Relaxed surfaces of TiBH (R-3m)

Miller indices refer to the conventional cell with roughly a = 3.0 Å, c = 35.3 Å. A slab's termination, or an adsorbate's site, needn't be the most stable one. Unless it was free, the lattice is the bulk crystal's, which may come from another functional.

A (0001) slab (4 B, 4 H and 4 Ti atoms), relaxed in r2SCAN with the first 4 atoms held:
12
Lattice="3.0313 0 0 -1.5156 2.6252 0 0 0 25.3099" pbc="T T F"
Ti 0 1.75 10.757
B 0 0 12.313
B 1.516 0.875 12.36
Ti 0 1.75 13.953
H 0 0 7.19
Ti 1.516 0.875 8.073
H 0 1.75 8.736
H 1.516 0.875 9.91
B 0 0 15.552
B 1.516 0.875 15.588
Ti 0 1.75 17.121
H 0 0 18.107

A (01-18) slab (20 B, 20 H and 20 Ti atoms), relaxed in r2SCAN:
60
Lattice="3.0313 0 0 0 13.6987 0 0 0 25.6477" pbc="T T F"
H 0 13.582 7.101
H 1.516 2.576 7.663
Ti 1.516 12.404 7.739
B 0 10.762 7.759
Ti 0 1.494 8.269
B 1.516 6.618 8.314
B 1.516 10.167 8.28
Ti 0 8.336 8.378
H 1.516 0.432 8.622
B 0 6.05 8.833
Ti 1.516 4.29 8.957
H 0 3.14 9.138
H 1.516 12.228 9.599
B 1.516 9.313 9.902
Ti 0 11.089 10.008
H 0 1.233 10.103
Ti 1.516 0.178 10.539
B 0 5.196 10.471
Ti 1.516 7.009 10.61
B 0 8.814 10.639
H 0 12.815 10.959
Ti 0 2.94 11.16
B 1.516 4.71 11.206
H 1.516 1.776 11.497
H 0 10.87 11.903
B 0 7.962 12.186
Ti 1.516 9.725 12.238
H 1.516 13.561 12.404
B 1.516 3.839 12.744
Ti 0 5.649 12.824
Ti 0 12.499 12.824
B 1.516 7.46 12.904
H 1.516 11.437 13.244
Ti 1.516 1.574 13.41
B 0 3.337 13.462
H 0 0.429 13.745
H 1.516 9.523 14.151
B 1.516 6.589 14.442
Ti 0 8.359 14.488
H 0 12.182 14.689
B 0 2.484 15.009
Ti 1.516 4.289 15.038
Ti 1.516 11.121 15.109
B 0 6.103 15.177
H 0 10.066 15.544
Ti 0 0.21 15.64
B 1.516 1.986 15.746
H 1.516 12.77 16.048
H 0 8.159 16.51
Ti 1.516 7.009 16.691
B 0 5.249 16.815
H 1.516 10.867 17.026
Ti 0 2.963 17.27
B 1.516 4.681 17.334
B 1.516 1.132 17.367
Ti 0 9.805 17.379
B 0 0.537 17.889
Ti 1.516 12.594 17.909
H 1.516 8.723 17.985
H 0 11.416 18.547

A (10-14) slab (20 B, 20 H and 20 Ti atoms), relaxed in r2SCAN:
60
Lattice="3.0313 0 0 0 12.2842 0 0 0 27.9769" pbc="T T F"
Ti 0 6.235 7.555
H 0 4.201 7.756
B 1.516 7.838 7.851
H 1.516 5.662 8.464
B 0 8.199 8.582
Ti 1.516 3.895 8.956
Ti 1.516 9.976 9.048
H 1.516 2.029 9.268
B 0 11.622 9.388
H 0 3.42 9.948
Ti 1.516 6.947 9.99
B 1.516 12.007 10.068
B 0 8.726 10.291
Ti 0 1.49 10.42
H 1.516 5.02 10.437
H 0 6.417 11.027
B 1.516 8.949 11.15
Ti 0 4.6 11.47
Ti 0 10.744 11.536
B 1.516 0.297 11.785
H 0 2.78 11.933
H 1.516 4.194 12.505
Ti 0 7.718 12.46
B 0 0.518 12.631
B 1.516 9.489 12.825
Ti 1.516 2.294 13.006
H 0 5.798 12.957
H 1.516 7.201 13.509
B 0 9.715 13.671
Ti 1.516 5.394 13.988
Ti 1.516 11.536 13.988
B 0 1.073 14.306
H 1.516 3.588 14.468
H 0 4.99 15.02
Ti 1.516 8.495 14.971
B 1.516 1.299 15.152
B 0 10.27 15.346
Ti 0 3.07 15.517
H 1.516 6.594 15.472
H 0 8.008 16.044
B 1.516 10.491 16.192
Ti 0 0.044 16.441
Ti 0 6.189 16.506
B 1.516 1.839 16.826
H 0 4.372 16.949
H 1.516 5.768 17.54
Ti 0 9.298 17.557
B 0 2.062 17.686
B 1.516 11.065 17.909
Ti 1.516 3.841 17.987
H 0 7.368 18.029
B 0 11.45 18.588
H 1.516 8.759 18.709
Ti 1.516 0.812 18.929
Ti 1.516 6.893 19.021
B 0 2.589 19.395
H 1.516 5.126 19.513
B 1.516 2.95 20.126
H 0 6.587 20.221
Ti 0 4.553 20.421

A (11-20) slab (28 B, 28 H and 28 Ti atoms), relaxed in r2SCAN:
84
Lattice="5.2504 0 0 1.7501 11.7749 0 0 0 23.7939" pbc="T T F"
H 3.438 4.035 7.188
H 5.238 5.152 7.164
H 1.763 6.623 7.164
H 3.562 7.74 7.188
Ti 0 0 7.361
B 1.746 1.646 7.356
B 3.479 1.582 7.371
Ti 5.186 3.075 7.367
Ti 1.815 8.7 7.367
B 5.254 10.129 7.356
B 3.521 10.193 7.371
Ti 3.5 5.887 7.53
Ti 0.875 5.887 8.722
Ti 2.625 0 8.812
Ti 2.621 3.175 8.767
H 0.861 3.983 8.79
H 6.14 7.792 8.79
Ti 4.379 8.6 8.767
B 0.868 1.579 8.851
B 4.369 1.618 8.864
H 2.586 5.147 8.876
H 4.414 6.628 8.876
B 2.632 10.157 8.864
B 6.132 10.196 8.851
H 5.275 5.194 10.344
H 1.726 6.581 10.344
Ti 0 0 10.389
B 1.743 1.649 10.376
B 3.497 1.595 10.38
Ti 5.242 3.189 10.375
H 3.481 3.996 10.376
Ti 3.5 5.887 10.37
H 3.519 7.779 10.376
Ti 1.759 8.585 10.375
B 5.257 10.126 10.376
B 3.503 10.18 10.38
Ti 2.625 0 11.897
B 0.875 1.599 11.897
B 4.372 1.645 11.897
Ti 2.625 3.194 11.897
H 0.875 4.01 11.897
H 2.616 5.172 11.897
Ti 0.875 5.887 11.897
H 4.385 6.602 11.897
H 6.125 7.765 11.897
Ti 4.375 8.58 11.897
B 2.628 10.13 11.897
B 6.126 10.176 11.897
Ti 0 0 13.405
B 1.743 1.649 13.418
B 3.497 1.595 13.414
Ti 5.242 3.189 13.418
H 3.481 3.996 13.418
Ti 3.5 5.887 13.424
H 3.519 7.779 13.418
Ti 1.759 8.585 13.418
B 5.257 10.126 13.418
B 3.503 10.18 13.414
H 5.275 5.194 13.45
H 1.726 6.581 13.45
B 0.868 1.579 14.943
B 4.369 1.618 14.93
H 2.586 5.147 14.918
H 4.414 6.628 14.918
B 2.632 10.157 14.93
B 6.132 10.196 14.943
Ti 2.625 0 14.982
Ti 2.621 3.175 15.027
H 0.861 3.983 15.003
H 6.14 7.792 15.003
Ti 4.379 8.6 15.027
Ti 0.875 5.887 15.072
Ti 3.5 5.887 16.264
Ti 0 0 16.433
B 1.746 1.646 16.438
B 3.479 1.582 16.423
Ti 5.186 3.075 16.426
Ti 1.815 8.7 16.426
B 5.254 10.129 16.438
B 3.521 10.193 16.423
H 3.438 4.035 16.605
H 5.238 5.152 16.63
H 1.763 6.623 16.63
H 3.562 7.74 16.605

A (2 0 -2 11) slab (36 B, 36 H and 36 Ti atoms), relaxed in r2SCAN with the first 46 atoms held:
108
Lattice="3.0313 0 0 -1.5156 25.4411 0 0 0 27.3291" pbc="T T F"
H 0 18.09 11.364
Ti 1.516 6.286 11.462
Ti 0 13.196 11.474
Ti 0 22.461 11.468
H 1.516 1.392 11.572
B 0 8.101 11.666
B 1.516 24.311 11.658
H 0 2.801 11.941
Ti 0 16.349 12.076
H 1.516 4.456 12.21
B 1.516 8.388 12.494
B 0 24.598 12.485
H 0 5.866 12.579
Ti 0 0.972 12.689
Ti 0 10.237 12.683
Ti 0 19.503 12.677
H 0 14.609 12.787
B 1.516 12.087 12.873
B 1.516 21.318 12.881
H 1.516 16.018 13.156
Ti 0 4.125 13.291
H 0 17.674 13.425
B 0 12.374 13.7
B 0 21.605 13.709
H 1.516 19.083 13.794
Ti 0 7.279 13.892
Ti 1.516 14.189 13.904
Ti 1.516 23.455 13.898
H 0 2.385 14.002
B 1.516 9.094 14.096
B 0 25.304 14.088
H 1.516 3.795 14.371
Ti 1.516 17.343 14.506
H 0 5.45 14.64
B 0 0.15 14.915
B 0 9.381 14.924
H 1.516 6.859 15.009
Ti 1.516 1.965 15.119
Ti 1.516 11.231 15.113
Ti 1.516 20.496 15.107
H 1.516 15.602 15.217
B 0 13.08 15.303
B 0 22.311 15.311
H 0 17.012 15.586
Ti 1.516 5.119 15.721
H 1.516 18.667 15.855
H 1.516 2.055 7.436
H 0 4.036 7.712
Ti 0 17.587 7.962
B 1.516 19.214 8.087
H 0 15.578 8.422
Ti 0 2.353 8.494
B 0 19.656 8.773
H 1.516 17.096 8.931
H 0 0.476 9.026
Ti 0 5.344 9.046
Ti 1.516 21.488 9.082
B 1.516 7.01 9.291
B 0 23.173 9.293
H 1.516 1.868 9.517
Ti 1.516 15.399 9.651
H 0 3.571 9.826
B 0 7.439 9.966
B 1.516 23.61 9.954
H 1.516 4.906 10.161
H 1.516 13.598 10.242
Ti 0 25.396 10.192
Ti 1.516 9.264 10.309
Ti 1.516 18.532 10.294
B 0 20.337 10.428
B 0 10.951 10.515
H 0 15.029 10.698
Ti 1.516 3.152 10.861
H 1.516 16.675 10.994
B 1.516 11.393 11.179
B 1.516 20.636 11.263
B 1.516 13.363 16.149
B 1.516 22.611 16.134
Ti 0 15.173 16.284
H 0 20.068 16.297
Ti 0 24.443 16.294
H 1.516 3.371 16.402
Ti 1.516 8.308 16.396
B 0 0.824 16.528
B 0 10.086 16.626
H 0 4.789 16.801
Ti 0 18.342 17.011
H 1.516 6.44 17.106
B 1.516 10.523 17.287
B 1.516 1.118 17.363
Ti 0 2.926 17.495
Ti 0 12.212 17.482
Ti 0 21.563 17.468
H 0 7.874 17.609
H 0 16.61 17.659
B 1.516 14.034 17.81
B 1.516 23.234 17.898
Ti 0 6.057 18.15
H 1.516 18.063 18.213
B 0 14.471 18.492
B 0 23.698 18.502
Ti 1.516 16.1 18.621
Ti 1.516 25.41 18.697
H 0 4.357 18.86
B 1.516 1.791 19.019
H 1.516 5.873 19.377
B 0 2.231 19.703
Ti 1.516 3.861 19.825

A (11-23) slab (28 B, 28 H and 28 Ti atoms), relaxed in r2SCAN with the first 33 atoms held:
84
Lattice="5.2504 0 0 -0.8751 11.8721 0 0 0 25.0193" pbc="T T F"
B 1.75 1.24 10.566
B 3.5 1.193 10.56
Ti 0 2.783 10.764
H 3.5 3.587 10.868
H 0 4.743 11.017
Ti 3.5 5.452 11.108
H 1.75 6.162 11.199
H 3.5 7.317 11.348
Ti 1.75 8.122 11.452
B 0 9.665 11.65
B 3.5 9.712 11.656
Ti 1.75 11.292 11.86
B 0.875 0.999 12.063
B 4.375 1.046 12.069
Ti 2.625 2.589 12.268
H 0.875 3.394 12.371
H 2.625 4.549 12.52
Ti 0.875 5.259 12.611
H 4.375 5.968 12.703
H 0.875 7.124 12.851
Ti 4.375 7.929 12.955
B 0.875 9.518 13.16
B 2.625 9.471 13.154
Ti 4.375 11.098 13.363
B 3.5 0.806 13.566
B 1.75 0.853 13.572
Ti 0 2.396 13.771
H 3.5 3.2 13.875
H 0 4.356 14.023
Ti 3.5 5.065 14.115
H 1.75 5.775 14.206
H 3.5 6.93 14.355
Ti 1.75 7.735 14.458
Ti 5.243 0.063 7.46
B 3.482 1.492 7.575
B 1.744 1.559 7.573
H 3.447 4.003 7.701
Ti -0.059 3.06 7.799
H -0.014 5.121 7.835
H 1.756 6.584 8.024
H 3.557 7.699 8.18
Ti 3.494 5.806 8.287
Ti 1.817 8.551 8.524
B -0.001 10.1 8.63
B 3.518 10.147 8.655
Ti 1.751 11.664 8.858
B 0.871 1.376 9.064
B 4.371 1.41 9.078
Ti 2.627 2.947 9.148
H 0.874 3.765 9.301
H 2.586 4.9 9.532
Ti 0.872 5.653 9.474
H 4.409 6.377 9.717
H 0.876 7.524 9.789
Ti 4.375 8.351 9.858
B 0.876 9.912 10.138
B 2.632 9.881 10.147
Ti 4.379 11.483 10.375
B 0.001 9.271 14.674
B 3.505 9.322 14.67
Ti 1.749 10.905 14.88
B 0.876 0.593 15.075
B 4.37 0.636 15.068
Ti 2.626 2.16 15.356
H 0.861 2.959 15.435
H 2.594 4.123 15.493
Ti 0.885 4.827 15.736
H 4.422 5.556 15.691
H 0.906 6.725 15.882
Ti 4.377 7.466 15.977
B 2.628 9.123 16.19
B 0.896 9.154 16.221
Ti 4.379 10.717 16.395
B 3.476 0.404 16.54
B 1.754 0.462 16.565
Ti -0.055 1.888 16.741
Ti 3.502 4.661 16.932
H 3.448 2.789 17.037
H 0.004 3.903 17.198
H 1.764 5.362 17.362
Ti 1.835 7.38 17.379
H 3.566 6.432 17.526
B 3.606 8.874 17.52
B -0.066 8.807 17.554

A (10-17) slab (20 B, 20 H and 20 Ti atoms), relaxed in r2SCAN with the first 24 atoms held:
60
Lattice="3.0313 0 0 -1.5156 13.2729 0 0 0 27.1405" pbc="T T F"
B 0 9.436 11.35
Ti 1.516 11.262 11.387
Ti 0 1.185 11.697
Ti 0 4.38 12.008
B 1.516 6.206 12.044
H 1.516 12.789 12.565
H 1.516 0.954 12.804
B 0 6.568 12.843
H 0 2.627 12.92
Ti 1.516 8.427 12.862
B 0 10.286 12.881
H 1.516 4.064 13.159
B 1.516 10.648 13.679
Ti 0 12.473 13.716
Ti 1.516 2.396 14.026
Ti 1.516 5.592 14.337
B 0 7.418 14.373
H 1.516 0.728 14.894
H 0 2.166 15.133
H 1.516 3.838 15.249
B 1.516 7.779 15.171
Ti 0 9.638 15.191
B 1.516 11.497 15.21
H 0 5.276 15.488
Ti 0 2.067 7.479
B 1.516 3.703 7.463
H 0 0.137 8.029
B 0 4.196 8.106
Ti 1.516 6.037 8.266
B 0 7.762 8.303
H 1.516 1.636 8.483
B 1.516 8.279 8.86
Ti 0 9.98 9.132
Ti 0 13.223 9.258
Ti 1.516 3.181 9.726
B 0 5.01 9.697
H 0 11.581 10.158
H 1.516 13.03 10.408
B 1.516 5.379 10.501
H 1.516 1.354 10.56
Ti 0 7.221 10.567
B 1.516 9.062 10.559
H 0 2.849 10.851
Ti 0 0.408 16.011
B 0 11.864 16.033
Ti 0 3.59 16.353
Ti 0 6.836 16.731
B 1.516 8.639 16.802
H 0 1.901 17.196
H 1.516 3.275 17.421
B 0 9.139 17.42
Ti 1.516 10.838 17.476
H 0 4.994 17.575
B 0 12.69 17.632
H 1.516 6.426 17.937
Ti 1.515 1.583 18.348
B 1.515 13.177 18.26
Ti 1.516 4.606 18.64
H 1.516 3 19.565
H 0 4.997 19.665

A (1 0 -1 10) slab (20 B, 20 H and 20 Ti atoms), relaxed in r2SCAN:
60
Lattice="3.0313 0 0 0 14.6704 0 0 0 25.3861" pbc="T T F"
H 0 9.174 7.32
H 1.516 11.159 7.254
B 0 14.392 8.148
B 1.516 3.836 8.314
Ti 1.516 9.658 8.34
Ti 1.516 12.715 8.301
Ti 0 2.129 8.555
B 1.516 0.293 8.696
B 0 4.432 8.788
Ti 1.516 6.148 8.761
H 1.516 7.972 9.358
H 1.516 11.128 9.428
H 0 9.476 9.493
H 0 12.58 9.478
B 1.516 1.364 10.148
B 0 5.497 10.315
Ti 0 14.244 10.452
Ti 1.516 3.692 10.646
Ti 0 11.036 10.551
Ti 0 7.818 10.689
B 0 1.861 10.885
B 1.516 6.015 11.021
H 0 9.522 11.639
H 0 12.644 11.568
H 1.516 14.132 11.62
H 1.516 10.998 11.679
B 0 2.931 12.29
B 1.516 7.117 12.385
Ti 1.516 1.157 12.548
Ti 0 5.275 12.693
Ti 1.516 12.611 12.693
Ti 1.516 9.394 12.838
B 1.516 3.433 13.001
B 0 7.62 13.096
H 0 1.028 13.747
H 1.516 14.223 13.707
H 1.516 11.089 13.766
H 0 12.577 13.818
B 1.516 4.535 14.365
B 0 8.689 14.502
Ti 0 2.733 14.697
Ti 1.516 6.858 14.74
Ti 0 14.185 14.835
Ti 0 10.977 14.934
B 0 5.053 15.071
B 1.516 9.186 15.239
H 0 1.074 15.893
H 0 12.641 15.908
H 1.516 2.579 16.028
H 1.516 14.093 15.958
Ti 1.516 4.402 16.625
B 0 6.118 16.598
B 1.516 10.258 16.69
Ti 0 8.421 16.831
Ti 1.516 0.893 17.046
B 1.516 6.715 17.072
Ti 1.516 12.506 17.085
B 0 10.829 17.238
H 0 1.377 18.066
H 1.516 14.062 18.132
